Relaxed structures from a DFT study of a free-standing (100) film of 8 cation layers cut from α-PbO2-type (Pbcn) SnO2; indexed on a 4.7 × 5.7 × 5.2 Å cell, bare

They can include metastable forms, forms that only their symmetry keeps from distorting, and reference structures, such as a clean host or a free molecule. Many lattices were held, and may come from another functional. Learned potentials proposed many of the starting structures, and made any amorphous part.

A film (32 O and 16 Sn atoms), relaxed in r2SCAN+rVV10:
48
Lattice="5.2296 0 0 0 5.7302 0 0 0 32.6" pbc="T T F"
O 0.408 0.577 6.987
O 3.023 5.135 6.987
Sn 4.021 0.749 8.078
Sn 1.406 4.964 8.077
O 2.294 0.686 9.221
O 4.909 5.027 9.221
O 4.809 2.227 9.275
O 2.194 3.486 9.274
Sn 1.291 1.95 10.415
Sn 3.906 3.763 10.415
O 3.01 2.257 11.518
O 0.395 3.456 11.518
O 0.406 0.615 11.677
O 3.021 5.098 11.677
Sn 3.917 0.934 12.766
Sn 1.303 4.779 12.766
O 2.2 0.605 13.854
O 4.815 5.109 13.853
O 4.808 2.242 14.039
O 2.193 3.472 14.039
Sn 1.299 1.91 15.123
Sn 3.914 3.805 15.123
O 3.015 2.248 16.213
O 0.4 3.467 16.212
O 0.4 0.602 16.387
O 3.015 5.113 16.387
Sn 3.914 0.94 17.477
Sn 1.299 4.775 17.477
O 2.194 0.608 18.561
O 4.809 5.107 18.561
O 4.816 2.245 18.746
O 2.201 3.47 18.746
Sn 1.304 1.915 19.833
Sn 3.919 3.8 19.833
O 3.022 2.234 20.922
O 0.407 3.481 20.922
O 0.396 0.592 21.082
O 3.011 5.123 21.082
Sn 3.908 0.899 22.185
Sn 1.293 4.816 22.185
O 2.196 0.621 23.326
O 4.811 5.093 23.325
O 4.91 2.163 23.379
O 2.296 3.551 23.377
Sn 1.408 2.1 24.522
Sn 4.022 3.616 24.522
O 3.025 2.273 25.613
O 0.411 3.445 25.612
